Relaxed surfaces of NbGe2F7O (Pc)

Miller indices refer to the conventional cell with roughly a = 5.0 Å, b = 5.2 Å, c = 13.3 Å, beta = 111.5°. A slab's termination, or an adsorbate's site, needn't be the most stable one. Unless it was free, the lattice is the bulk crystal's, which may come from another functional.

A (10-2) slab (42 F, 12 Ge, 6 Nb and 6 O atoms), relaxed in r2SCAN+rVV10 with the first 22 atoms held:
66
Lattice="5.1777 0 0 0 13.473 0 0 0 26.7039" pbc="T T F"
F 1.615 1.292 11.956
F 3.563 8.028 11.956
Ge 1.739 4.074 12.091
F 4.979 5.78 12.131
Ge 3.439 10.811 12.091
F 0.199 12.516 12.131
F 3.403 3.22 12.973
O 2.337 5.646 12.951
F 1.774 9.956 12.973
O 2.84 12.382 12.951
Nb 3.754 6.69 13.303
Nb 1.424 13.426 13.303
F 0.788 3.55 13.687
F 4.39 10.286 13.687
F 4.846 1.162 13.759
F 0.332 7.899 13.759
F 2.238 1.13 14.582
Ge 4.348 2.806 14.57
F 2.939 7.867 14.582
Ge 0.829 9.542 14.57
F 4.417 5.629 14.748
F 0.761 12.366 14.748
F 3.56 6.115 7.382
F 1.617 12.851 7.382
Ge 1.699 2.2 7.554
F 4.939 3.817 7.56
Ge 3.479 8.936 7.554
F 0.238 10.554 7.56
F 3.387 1.33 8.394
O 2.321 3.757 8.386
F 1.79 8.066 8.394
O 2.857 10.494 8.386
Nb 3.756 4.793 8.722
Nb 1.422 11.529 8.722
F 0.782 1.654 9.134
F 4.395 8.39 9.134
F 0.336 5.996 9.178
F 4.842 12.732 9.178
Ge 4.312 0.885 9.997
F 2.937 5.974 10.004
Ge 0.866 7.622 9.997
F 2.24 12.71 10.004
F 4.41 3.745 10.183
F 0.767 10.481 10.183
F 1.589 3.174 16.522
F 3.589 9.911 16.522
F 0.212 0.92 16.721
Ge 1.66 6.067 16.673
F 4.966 7.656 16.721
Ge 3.518 12.803 16.673
F 3.388 5.146 17.542
F 1.79 11.882 17.542
O 2.855 0.842 17.572
O 2.323 7.579 17.572
Nb 1.422 1.874 17.909
Nb 3.756 8.61 17.909
F 4.803 3.076 18.275
F 0.762 5.467 18.271
F 0.375 9.812 18.275
F 4.416 12.203 18.271
Ge 4.305 4.693 19.098
Ge 0.872 11.429 19.098
F 2.174 3.108 19.155
F 3.003 9.845 19.155
F 0.702 0.851 19.331
F 4.476 7.587 19.331

A (010) slab (42 F, 12 Ge, 6 Nb and 6 O atoms), relaxed in r2SCAN+rVV10 with the first 44 atoms held:
66
Lattice="4.9417 0 0 -0.2141 12.4475 0 0 0 33.8621" pbc="T T F"
O 4.157 0.856 12.005
F 3.936 5.652 12.104
Ge 2.761 1.979 12.603
F 0.672 9.329 12.568
F 1.572 4.498 12.727
Nb 2.305 6.25 12.918
Ge 1.989 10.323 13.513
F 4.035 3.074 13.554
F 3.234 7.783 13.581
F 0.61 11.531 14.01
F 0.873 6.642 14.143
F 3.451 0.418 14.541
F 3.188 5.307 14.674
F 0.87 1.559 15.103
F 1.457 9.298 15.13
Ge 4.567 4.099 15.172
Nb 4.882 0.026 15.766
F 3.936 10.721 15.957
F 3.25 3.106 16.117
Ge 0.184 8.202 16.081
F 1.359 11.876 16.58
O 1.58 7.08 16.68
O 4.157 0.856 17.182
F 3.936 5.652 17.282
F 0.672 9.329 17.745
Ge 2.761 1.979 17.781
F 1.572 4.498 17.905
Nb 2.305 6.25 18.096
F 4.035 3.074 18.732
Ge 1.989 10.323 18.69
F 3.234 7.783 18.759
F 0.61 11.531 19.188
F 0.873 6.642 19.321
F 3.451 0.418 19.719
F 3.188 5.307 19.852
F 0.87 1.559 20.281
Ge 4.567 4.099 20.349
F 1.457 9.298 20.308
Nb 4.882 0.026 20.944
F 3.936 10.721 21.135
F 3.25 3.106 21.294
Ge 0.184 8.202 21.259
F 1.359 11.876 21.758
O 1.58 7.08 21.857
F 0.476 9.323 7.964
Ge 1.988 10.159 8.368
F 1.03 11.681 8.999
F 3.925 0.596 9.213
F 1.774 9.33 10.182
F 1.276 1.63 10.282
Nb 0.141 0.134 10.599
F 4.155 10.814 10.718
Ge 0.302 8.315 10.889
O 1.578 7.063 11.482
F 1.458 11.909 11.613
F 4.035 5.685 22.249
O 4.156 0.84 22.38
Ge 2.88 2.091 22.974
F 1.792 4.59 23.144
Nb 2.505 6.357 23.263
F 3.64 7.853 23.58
F 4.352 3.107 23.68
F 1.347 6.819 24.649
F 3.608 5.457 24.863
Ge 4.566 3.935 25.495
F 3.054 3.099 25.898

A (10-3) slab (42 F, 12 Ge, 6 Nb and 6 O atoms), relaxed in r2SCAN+rVV10 with the first 27 atoms held:
66
Lattice="5.1777 0 0 0 16.028 0 0 0 28.3685" pbc="T T F"
F 2.939 11.005 11.872
F 0.199 1.849 12.036
F 0.788 6.613 12.244
Ge 3.439 0.203 12.484
F 4.417 8.908 12.669
O 2.84 1.954 12.86
Nb 1.424 3.056 12.901
F 4.846 4.344 12.993
F 3.563 13.525 13.147
Ge 4.348 6.151 13.303
F 1.774 15.664 13.573
F 2.238 4.548 13.791
F 4.979 11.42 13.955
F 4.39 0.155 14.163
Ge 1.739 9.774 14.402
F 0.761 2.451 14.588
O 2.337 11.525 14.779
Nb 3.754 12.626 14.819
F 0.332 13.915 14.912
F 1.615 7.068 15.065
Ge 0.829 15.722 15.222
F 3.403 9.206 15.492
F 2.939 14.119 15.71
F 0.199 4.963 15.874
F 0.788 9.726 16.082
Ge 3.439 3.316 16.321
F 4.417 12.021 16.507
F 1.173 0.836 7.544
F 0.417 14.468 8.22
Ge 3.586 13.045 8.692
O 3.057 14.879 8.905
Nb 1.539 15.818 9.039
F 3.541 10.422 9.332
F 1.876 12.615 9.792
F 2.2 1.318 9.918
F 4.927 8.259 10.104
F 4.455 13.042 10.362
Ge 1.751 6.628 10.59
F 0.684 15.358 10.655
O 2.325 8.402 10.937
Nb 3.752 9.487 10.973
F 0.371 10.765 11.052
F 1.633 3.995 11.261
Ge 0.932 12.513 11.454
F 3.403 6.104 11.623
O 2.841 5.06 16.708
Nb 1.428 6.169 16.754
F 4.821 7.439 16.789
F 3.577 0.557 17.022
Ge 4.334 9.221 17.142
F 1.766 2.753 17.403
F 2.197 7.696 17.606
F 5.008 14.515 17.839
F 4.391 3.256 18.01
Ge 1.704 12.921 18.27
F 0.72 5.582 18.41
F 0.379 0.986 18.69
O 2.382 14.596 18.702
Nb 3.782 15.73 18.727
Ge 0.834 2.769 19.034
F 3.339 12.165 19.306
F 2.989 1.246 19.526
F 0.017 10.398 19.903
F 0.763 12.881 19.963
F 4.522 15.249 20.383
Ge 4.518 11.788 20.761

A (10-1) slab (42 F, 12 Ge, 6 Nb and 6 O atoms), relaxed in r2SCAN+rVV10 with the first 33 atoms held:
66
Lattice="5.1777 0 0 0 12.4493 0 0 0 30.8409" pbc="T T F"
Nb 3.754 6.24 11.948
Ge 3.439 10.518 12.331
F 0.332 7.198 12.815
F 1.774 9.4 12.839
F 4.417 4.723 12.903
F 0.199 12.091 12.994
F 2.939 6.866 13.569
F 4.39 9.445 13.624
F 1.615 1.797 13.655
O 2.84 11.665 13.707
Ge 0.829 8.429 14.173
Nb 1.424 0.058 14.418
Ge 1.739 4.336 14.801
F 4.846 1.015 15.286
F 3.403 3.218 15.309
F 0.761 10.991 15.374
F 4.979 5.908 15.464
F 2.238 0.684 16.039
F 0.788 3.263 16.094
F 3.563 8.064 16.126
O 2.337 5.483 16.178
Ge 4.348 2.247 16.643
Nb 3.754 6.325 16.889
Ge 3.439 10.603 17.272
F 4.417 4.808 17.844
F 0.332 7.283 17.756
F 1.774 9.485 17.78
F 0.199 12.176 17.934
F 2.939 6.951 18.51
F 1.615 1.882 18.596
F 4.39 9.53 18.564
O 2.84 11.75 18.648
Ge 0.829 8.514 19.114
Ge 3.53 10.394 7.452
F 1.945 9.301 7.887
F 0.334 11.978 8.013
F 0.577 7.076 8.082
F 1.733 1.731 8.692
F 4.48 9.344 8.726
O 2.935 11.582 8.771
Ge 0.935 8.309 9.28
Nb 1.508 0.006 9.442
Ge 1.737 4.26 9.844
F 4.91 0.988 10.268
F 3.437 3.194 10.341
F 4.959 5.795 10.52
F 0.822 11.009 10.476
F 2.325 0.657 11.074
F 0.829 3.204 11.148
O 2.33 5.437 11.206
F 3.593 7.972 11.164
Ge 4.355 2.15 11.644
Nb 1.425 0.136 19.358
Ge 1.588 4.442 19.779
F 4.778 1.127 20.143
F 3.345 3.33 20.296
F 0.716 11.127 20.334
F 4.93 5.921 20.393
F 2.187 0.843 20.98
F 0.712 3.337 21.064
F 3.871 8.134 21.127
O 2.232 5.581 21.182
Ge 4.24 2.247 21.522
Nb 3.685 6.395 21.824
F 4.657 5.155 22.838
F 3.05 7.158 23.403
